Relaxed structures from a DFT study of interstitial F at the 90° Shockley partial in Ge (Fd-3m)

They can include metastable forms and reference structures, such as a clean host or a free molecule. Learned potentials proposed many of the starting structures, and made any amorphous part.

The defect in the dipole's cell (FGe576), relaxed in r2SCAN:
577
Lattice="19.6782 -19.7375 0.0104 21.9969 19.7375 -0.0297 0 0 16.0607" pbc="T T T"
Ge 20.503 -16.856 0.016
Ge 22.786 -16.021 0.013
Ge 15.733 -13.568 0.013
Ge 22.693 -13.56 0.009
Ge 18.051 -12.741 0.013
Ge 24.974 -12.695 0.007
Ge 11.007 -10.296 0.013
Ge 18.02 -10.271 0.009
Ge 24.947 -10.251 0.003
Ge 20.342 -9.452 0.007
Ge 20.374 -6.988 0.008
Ge 27.27 -6.993 -0.005
Ge 15.731 -6.161 0.002
Ge 22.698 -6.165 0.003
Ge 29.578 -6.191 0.016
Ge 8.616 -6.146 0.009
Ge 8.531 -3.669 -0.002
Ge 15.835 -3.691 0.003
Ge 22.806 -3.701 0.004
Ge 29.613 -3.746 0.027
Ge 3.832 -2.878 0.021
Ge 18.207 -2.881 0.002
Ge 25.137 -2.877 -0.005
Ge 18.524 -0.427 0.01
Ge 1.129 0.413 0.032
Ge 20.857 0.415 -0.011
Ge 35.526 2.825 0.001
Ge 7.675 2.917 -0.004
Ge 21.156 2.869 0.001
Ge 14.361 3.018 0.017
Ge 23.503 3.698 -0.001
Ge 37.831 3.701 -0.002
Ge 16.664 3.763 0.004
Ge 30.651 6.08 0.01
Ge 16.725 6.201 0.007
Ge 23.616 6.162 -0.001
Ge 32.997 6.938 -0.013
Ge 19.031 7.004 -0.001
Ge 25.958 6.97 0.001
Ge 25.987 9.441 -0.002
Ge 12.161 9.458 -0.013
Ge 19.052 9.454 0.002
Ge 14.461 10.255 0.023
Ge 21.356 10.279 -0.007
Ge 28.32 10.259 0.009
Ge 21.318 12.738 -0.008
Ge 28.293 12.737 -0.005
Ge 16.724 13.506 -0.015
Ge 23.624 13.562 -0.011
Ge 23.525 16.025 -0.012
Ge 18.896 16.836 -0.013
Ge 3.494 -0.414 0.082
Ge 7.952 0.448 0.073
Ge 30.631 3.578 0.076
Ge 14.434 12.689 0.058
Ge 31.922 -2.979 0.157
Ge 13.927 0.64 0.275
Ge 32.485 -0.64 0.698
Ge 11.606 0.647 1.305
Ge 34.795 -0.633 1.729
Ge 11.045 3 1.842
Ge 12.199 -6.086 1.943
Ge 12.235 -3.58 1.875
Ge 28.818 -0.456 1.945
Ge 24.342 0.404 1.937
Ge 8.718 7.067 1.938
Ge 17.039 -16.855 2.035
Ge 19.335 -16.021 2.023
Ge 19.231 -13.561 2.019
Ge 26.125 -13.527 1.999
Ge 14.508 -12.793 2.02
Ge 21.534 -12.736 2.014
Ge 14.504 -10.299 2.01
Ge 21.501 -10.276 2.011
Ge 28.378 -10.248 1.982
Ge 16.841 -9.463 2.019
Ge 30.692 -9.493 2.002
Ge 9.841 -9.44 2.025
Ge 23.804 -9.442 2.012
Ge 30.684 -7.074 2.009
Ge 16.876 -6.984 2.022
Ge 23.833 -6.989 2.011
Ge 9.846 -6.93 2.012
Ge 19.22 -6.171 2.017
Ge 26.142 -6.171 2.003
Ge 5.035 -3.69 2.035
Ge 19.329 -3.702 2.021
Ge 26.236 -3.718 2.005
Ge 35.225 -3.021 2.011
Ge 21.677 -2.876 2.009
Ge 28.544 -2.913 2.04
Ge 7.358 -2.828 2.043
Ge 14.679 -2.818 1.988
Ge 21.971 -0.42 1.99
Ge 17.493 0.421 2.04
Ge 39.363 0.415 2.002
Ge 4.265 2.886 2.015
Ge 17.722 2.88 2.016
Ge 24.664 2.859 1.993
Ge 34.172 3.54 1.989
Ge 27.059 3.639 1.987
Ge 20.044 3.702 2.01
Ge 6.511 3.767 1.98
Ge 13.275 3.897 1.998
Ge 27.135 6.123 1.996
Ge 34.167 6.055 1.98
Ge 20.151 6.161 2.007
Ge 13.301 6.303 2.011
Ge 29.498 6.919 2.035
Ge 15.612 7.034 2.015
Ge 22.471 6.991 2.005
Ge 29.51 9.423 2.013
Ge 15.614 9.463 2.027
Ge 22.505 9.455 2.005
Ge 17.908 10.279 2.009
Ge 24.826 10.277 2.002
Ge 17.868 12.724 2.008
Ge 24.799 12.745 2.001
Ge 20.157 13.554 2
Ge 27.119 13.578 2.003
Ge 20.052 16.006 1.994
Ge 22.332 16.847 1.992
Ge 22.012 19.311 2.001
Ge 32.972 -6.277 2.103
Ge 15.18 -0.386 2.086
Ge 4.67 0.433 2.088
Ge 31.753 2.733 2.146
Ge 32.955 -3.854 2.167
Ge 7.085 -0.357 2.197
Ge 31.1 0.353 2.432
Ge 11.743 -0.359 3.608
Ge 35.708 0.363 3.825
Ge 11.132 -2.767 3.91
Ge 38.138 -0.437 3.938
Ge 27.674 0.372 3.929
F 33.248 1.434 3.92
Ge 9.89 3.853 3.863
Ge 9.874 6.277 3.923
Ge 20.51 -16.852 4.031
Ge 22.791 -16.014 4.032
Ge 15.729 -13.594 4.019
Ge 22.688 -13.561 4.023
Ge 18.044 -12.751 4.022
Ge 24.977 -12.73 4.017
Ge 11.008 -10.312 4.026
Ge 18.022 -10.284 4.02
Ge 24.938 -10.285 4.015
Ge 20.342 -9.461 4.019
Ge 27.232 -9.467 3.998
Ge 13.335 -9.433 4.008
Ge 20.377 -6.997 4.018
Ge 27.234 -7.039 4.009
Ge 13.352 -6.928 3.986
Ge 29.544 -6.305 4.013
Ge 22.696 -6.167 4.016
Ge 8.685 -6.058 4.031
Ge 15.713 -6.133 4.027
Ge 29.569 -3.9 4.026
Ge 36.342 -3.772 4.044
Ge 15.79 -3.651 4.035
Ge 22.804 -3.708 4.013
Ge 8.672 -3.536 4.024
Ge 3.803 -2.889 4.032
Ge 18.184 -2.865 4.03
Ge 25.125 -2.884 4.008
Ge 3.475 -0.424 4.037
Ge 25.359 -0.425 3.983
Ge 1.148 0.421 4.012
Ge 20.876 0.413 4.034
Ge 28.175 2.808 4.031
Ge 35.433 2.803 3.972
Ge 14.296 2.907 3.982
Ge 21.17 2.87 4.015
Ge 7.623 3.016 4.015
Ge 16.609 3.71 4.018
Ge 23.519 3.695 4.002
Ge 37.773 3.673 3.989
Ge 16.702 6.165 4.021
Ge 23.628 6.164 4.006
Ge 33.003 6.916 4.005
Ge 19.013 6.981 4.013
Ge 25.974 6.975 4.001
Ge 12.162 7.071 4.016
Ge 19.041 9.435 4.012
Ge 12.154 9.491 4.022
Ge 26.007 9.457 4.004
Ge 14.469 10.246 4.042
Ge 21.345 10.268 4.012
Ge 28.345 10.292 4.013
Ge 21.309 12.727 4.009
Ge 28.341 12.789 4.005
Ge 16.722 13.523 4.025
Ge 23.613 13.552 4.006
Ge 23.503 16.012 4
Ge 18.909 16.856 3.999
Ge 18.503 -0.411 4.087
Ge 14.036 0.444 4.064
Ge 30.618 3.569 4.146
Ge 30.646 6.072 4.076
Ge 14.45 12.669 4.077
Ge 31.797 -2.999 4.188
Ge 8.05 0.627 4.3
Ge 31.23 -0.645 4.715
Ge 10.361 0.638 5.342
Ge 28.918 -0.654 5.751
Ge 39.346 0.405 5.93
Ge 10.924 2.98 5.871
Ge 17.011 -16.865 6.019
Ge 19.316 -16.035 6.037
Ge 19.22 -13.572 6.032
Ge 26.123 -13.511 6.039
Ge 14.552 -12.746 6.023
Ge 21.525 -12.747 6.032
Ge 14.526 -10.268 6.013
Ge 21.49 -10.287 6.03
Ge 28.386 -10.258 6.001
Ge 23.793 -9.461 6.022
Ge 30.686 -9.46 6.037
Ge 9.84 -9.448 6.035
Ge 16.858 -9.45 6.025
Ge 16.891 -6.98 6.023
Ge 23.815 -7.012 6.025
Ge 30.681 -7.039 6.045
Ge 9.845 -6.942 6.034
Ge 19.231 -6.169 6.024
Ge 26.119 -6.208 6.017
Ge 12.193 -6.094 6.009
Ge 26.18 -3.772 6.02
Ge 5.018 -3.711 6.029
Ge 19.344 -3.706 6.025
Ge 12.222 -3.591 5.985
Ge 28.48 -3.027 6.008
Ge 21.69 -2.876 6.022
Ge 35.177 -2.925 6.03
Ge 7.32 -2.824 6.02
Ge 34.898 -0.461 5.955
Ge 21.99 -0.422 6.034
Ge 24.324 0.419 6.012
Ge 4.27 2.899 6.029
Ge 17.709 2.872 6.029
Ge 24.643 2.873 6.021
Ge 13.235 3.742 5.998
Ge 20.04 3.695 6.019
Ge 27.017 3.678 6.017
Ge 34.311 3.662 6.018
Ge 6.522 3.791 6.043
Ge 34.231 6.135 6.015
Ge 13.269 6.188 6.007
Ge 20.148 6.158 6.02
Ge 27.118 6.15 6.02
Ge 8.733 7.046 5.957
Ge 15.577 6.989 6.029
Ge 22.473 6.98 6.015
Ge 15.597 9.43 6.046
Ge 22.504 9.445 6.017
Ge 29.501 9.447 6.029
Ge 17.9 10.246 6.021
Ge 24.827 10.263 6.014
Ge 17.872 12.689 6.018
Ge 24.793 12.732 6.01
Ge 20.152 13.554 6.015
Ge 27.112 13.559 6.011
Ge 20.058 16.013 6.008
Ge 22.341 16.851 6.01
Ge 22.033 19.32 5.984
Ge 32.98 -6.262 6.089
Ge 32.954 -3.839 6.146
Ge 14.634 -2.817 6.068
Ge 6.804 -0.385 6.13
Ge 4.501 0.43 6.069
Ge 17.322 0.427 6.096
Ge 31.998 2.785 6.115
Ge 29.472 6.958 6.051
Ge 14.896 -0.348 6.204
Ge 32.632 0.396 6.394
Ge 10.23 -0.391 7.621
Ge 27.951 0.341 7.848
Ge 10.854 -2.804 7.917
Ge 36.04 0.376 7.927
Ge 9.892 3.841 7.912
Ge 20.503 -16.856 8.045
Ge 22.787 -16.02 8.045
Ge 15.731 -13.571 8.039
Ge 22.693 -13.56 8.039
Ge 18.05 -12.742 8.042
Ge 24.974 -12.695 8.037
Ge 11.008 -10.3 8.046
Ge 18.019 -10.272 8.039
Ge 24.948 -10.251 8.034
Ge 13.344 -9.458 8.023
Ge 20.341 -9.453 8.037
Ge 27.25 -9.433 8.009
Ge 13.378 -6.97 8.001
Ge 20.374 -6.988 8.038
Ge 27.271 -6.992 8.025
Ge 15.731 -6.162 8.032
Ge 22.698 -6.165 8.034
Ge 29.578 -6.19 8.047
Ge 8.616 -6.146 8.039
Ge 36.324 -3.797 8.013
Ge 8.53 -3.67 8.028
Ge 15.835 -3.691 8.034
Ge 22.807 -3.701 8.035
Ge 18.207 -2.881 8.032
Ge 25.138 -2.878 8.025
Ge 18.524 -0.427 8.04
Ge 25.526 -0.432 7.958
Ge 38.345 -0.432 7.982
Ge 20.858 0.415 8.019
Ge 28.219 2.811 7.986
Ge 35.521 2.817 8.027
Ge 7.675 2.917 8.026
Ge 21.158 2.869 8.031
Ge 14.361 3.018 8.047
Ge 23.505 3.698 8.028
Ge 37.826 3.698 8.02
Ge 16.663 3.763 8.034
Ge 30.651 6.079 8.045
Ge 16.725 6.201 8.037
Ge 23.616 6.162 8.029
Ge 9.867 6.263 7.966
Ge 32.998 6.932 8.016
Ge 12.166 7.037 8.01
Ge 19.031 7.004 8.029
Ge 25.958 6.969 8.029
Ge 25.988 9.441 8.027
Ge 12.16 9.458 8.017
Ge 19.052 9.454 8.032
Ge 21.356 10.279 8.024
Ge 28.321 10.257 8.039
Ge 21.318 12.738 8.022
Ge 28.293 12.736 8.026
Ge 16.724 13.505 8.017
Ge 23.624 13.562 8.02
Ge 23.524 16.025 8.018
Ge 18.897 16.835 8.014
Ge 29.616 -3.744 8.055
Ge 3.832 -2.878 8.052
Ge 3.494 -0.414 8.113
Ge 1.129 0.413 8.061
Ge 7.952 0.448 8.103
Ge 30.635 3.575 8.054
Ge 14.461 10.255 8.054
Ge 14.434 12.689 8.087
Ge 31.924 -2.969 8.186
Ge 13.927 0.64 8.305
Ge 32.479 -0.617 8.692
Ge 11.606 0.648 9.335
Ge 34.783 -0.629 9.754
Ge 12.235 -3.58 9.906
Ge 11.045 3 9.872
Ge 17.042 -16.855 10.05
Ge 19.231 -13.559 10.047
Ge 26.125 -13.527 10.029
Ge 14.502 -12.801 10.046
Ge 21.535 -12.735 10.045
Ge 14.5 -10.303 10.039
Ge 21.502 -10.275 10.041
Ge 28.378 -10.248 10.013
Ge 16.838 -9.467 10.049
Ge 30.693 -9.493 10.033
Ge 23.805 -9.44 10.042
Ge 30.685 -7.074 10.039
Ge 23.835 -6.987 10.041
Ge 9.845 -6.929 10.043
Ge 19.219 -6.172 10.047
Ge 26.145 -6.169 10.033
Ge 12.199 -6.086 9.973
Ge 26.239 -3.714 10.036
Ge 35.22 -3.017 10.04
Ge 21.676 -2.877 10.04
Ge 14.679 -2.818 10.018
Ge 21.97 -0.42 10.02
Ge 28.813 -0.448 9.989
Ge 24.342 0.404 9.966
Ge 39.368 0.416 10.017
Ge 4.266 2.886 10.045
Ge 17.722 2.88 10.046
Ge 24.663 2.858 10.024
Ge 34.169 3.524 10.026
Ge 27.058 3.64 10.017
Ge 20.043 3.702 10.04
Ge 6.512 3.767 10.011
Ge 13.275 3.897 10.028
Ge 34.157 6.047 10.019
Ge 27.134 6.124 10.026
Ge 20.151 6.161 10.037
Ge 13.302 6.303 10.042
Ge 15.612 7.034 10.045
Ge 22.471 6.991 10.035
Ge 8.718 7.067 9.969
Ge 29.51 9.423 10.045
Ge 22.504 9.455 10.035
Ge 17.908 10.278 10.04
Ge 24.826 10.277 10.032
Ge 17.868 12.723 10.039
Ge 24.799 12.745 10.031
Ge 20.156 13.555 10.031
Ge 27.119 13.579 10.033
Ge 20.051 16.008 10.022
Ge 22.333 16.846 10.023
Ge 22.017 19.31 10.033
Ge 19.339 -16.019 10.054
Ge 9.841 -9.439 10.055
Ge 16.874 -6.986 10.052
Ge 32.973 -6.277 10.133
Ge 5.036 -3.689 10.065
Ge 19.328 -3.703 10.052
Ge 28.552 -2.911 10.071
Ge 7.358 -2.828 10.073
Ge 15.179 -0.387 10.116
Ge 4.671 0.433 10.119
Ge 17.492 0.421 10.069
Ge 31.705 2.762 10.143
Ge 29.496 6.918 10.067
Ge 15.614 9.462 10.057
Ge 32.953 -3.853 10.191
Ge 7.085 -0.357 10.227
Ge 31.109 0.348 10.45
Ge 11.743 -0.358 11.638
Ge 11.132 -2.767 11.94
Ge 35.754 0.348 11.857
Ge 9.891 3.853 11.894
Ge 15.724 -13.587 12.05
Ge 24.978 -12.729 12.047
Ge 24.939 -10.284 12.045
Ge 20.341 -9.463 12.049
Ge 27.233 -9.465 12.028
Ge 13.335 -9.433 12.038
Ge 20.376 -6.999 12.049
Ge 27.236 -7.037 12.04
Ge 13.351 -6.928 12.016
Ge 29.546 -6.304 12.043
Ge 22.696 -6.168 12.046
Ge 22.803 -3.709 12.043
Ge 25.125 -2.885 12.038
Ge 25.353 -0.426 12.014
Ge 38.171 -0.437 11.968
Ge 1.15 0.422 12.043
Ge 27.667 0.379 11.967
Ge 35.482 2.821 12.008
Ge 14.296 2.907 12.012
Ge 21.168 2.87 12.044
Ge 7.624 3.016 12.045
Ge 16.609 3.71 12.048
Ge 23.517 3.695 12.031
Ge 37.806 3.68 12.019
Ge 23.627 6.164 12.036
Ge 9.874 6.277 11.953
Ge 32.999 6.919 12.039
Ge 19.013 6.98 12.043
Ge 25.972 6.976 12.031
Ge 12.163 7.071 12.046
Ge 19.041 9.434 12.042
Ge 26.006 9.457 12.034
Ge 21.345 10.268 12.043
Ge 28.344 10.294 12.043
Ge 21.309 12.728 12.04
Ge 28.34 12.791 12.035
Ge 23.613 13.551 12.036
Ge 23.504 16.011 12.03
Ge 18.9 16.847 12.029
Ge 20.513 -16.851 12.061
Ge 22.793 -16.013 12.062
Ge 22.69 -13.56 12.053
Ge 18.045 -12.755 12.052
Ge 11.007 -10.308 12.057
Ge 18.019 -10.286 12.051
Ge 8.685 -6.057 12.06
Ge 15.713 -6.134 12.057
Ge 29.572 -3.898 12.057
Ge 36.331 -3.77 12.074
Ge 15.789 -3.651 12.065
Ge 8.672 -3.535 12.054
Ge 3.803 -2.889 12.062
Ge 18.183 -2.866 12.06
Ge 3.477 -0.423 12.068
Ge 18.502 -0.411 12.117
Ge 14.036 0.445 12.095
Ge 20.873 0.413 12.062
Ge 28.168 2.812 12.066
Ge 30.645 6.076 12.111
Ge 16.702 6.164 12.051
Ge 12.155 9.49 12.052
Ge 14.469 10.245 12.072
Ge 14.449 12.667 12.106
Ge 16.721 13.523 12.056
Ge 31.802 -3 12.215
Ge 30.615 3.57 12.184
Ge 8.051 0.627 12.33
Ge 31.237 -0.647 12.757
Ge 10.361 0.638 13.372
Ge 28.914 -0.643 13.783
Ge 10.925 2.98 13.902
Ge 14.525 -10.268 14.044
Ge 28.386 -10.258 14.031
Ge 26.122 -6.205 14.047
Ge 12.193 -6.093 14.04
Ge 12.222 -3.59 14.015
Ge 28.486 -3.023 14.039
Ge 34.89 -0.449 13.986
Ge 24.317 0.42 14.042
Ge 39.348 0.407 13.975
Ge 13.235 3.741 14.029
Ge 20.04 3.694 14.049
Ge 34.227 6.137 14.044
Ge 13.27 6.188 14.038
Ge 8.734 7.046 13.988
Ge 22.473 6.98 14.046
Ge 22.504 9.445 14.047
Ge 24.826 10.263 14.044
Ge 17.871 12.689 14.047
Ge 24.793 12.732 14.041
Ge 20.152 13.555 14.045
Ge 27.112 13.56 14.042
Ge 20.056 16.016 14.042
Ge 22.341 16.85 14.039
Ge 22.036 19.319 14.013
Ge 17.016 -16.865 14.063
Ge 19.32 -16.032 14.066
Ge 19.221 -13.57 14.064
Ge 26.123 -13.511 14.069
Ge 14.551 -12.748 14.058
Ge 21.526 -12.746 14.062
Ge 21.491 -10.286 14.06
Ge 16.858 -9.451 14.056
Ge 23.794 -9.46 14.052
Ge 30.687 -9.461 14.068
Ge 9.839 -9.444 14.065
Ge 16.89 -6.98 14.053
Ge 23.816 -7.01 14.055
Ge 30.681 -7.04 14.075
Ge 9.845 -6.94 14.063
Ge 32.98 -6.265 14.119
Ge 19.231 -6.17 14.055
Ge 26.183 -3.768 14.051
Ge 5.018 -3.711 14.059
Ge 19.343 -3.707 14.054
Ge 21.689 -2.876 14.052
Ge 35.17 -2.919 14.061
Ge 7.321 -2.824 14.05
Ge 14.634 -2.817 14.098
Ge 21.985 -0.422 14.063
Ge 4.503 0.43 14.099
Ge 17.321 0.427 14.126
Ge 4.271 2.899 14.059
Ge 17.708 2.872 14.059
Ge 24.638 2.874 14.05
Ge 27.011 3.682 14.051
Ge 34.311 3.658 14.054
Ge 6.523 3.791 14.073
Ge 20.148 6.158 14.051
Ge 27.115 6.153 14.051
Ge 15.577 6.988 14.06
Ge 29.469 6.962 14.084
Ge 15.597 9.429 14.076
Ge 29.499 9.45 14.058
Ge 17.9 10.245 14.051
Ge 32.952 -3.842 14.176
Ge 6.805 -0.385 14.16
Ge 14.896 -0.348 14.234
Ge 31.982 2.804 14.185
Ge 32.611 0.387 14.477
Ge 10.23 -0.391 15.651
Ge 10.854 -2.804 15.947
Ge 27.939 0.344 15.882
Ge 9.892 3.84 15.943
Ge 27.25 -9.433 16.039
Ge 13.378 -6.969 16.031
Ge 36.322 -3.797 16.043
Ge 25.519 -0.431 15.986
Ge 38.343 -0.431 16.023
Ge 36.038 0.381 15.959
Ge 28.218 2.813 16.014
Ge 9.867 6.263 15.997
Ge 12.166 7.037 16.04
Ge 13.345 -9.457 16.054
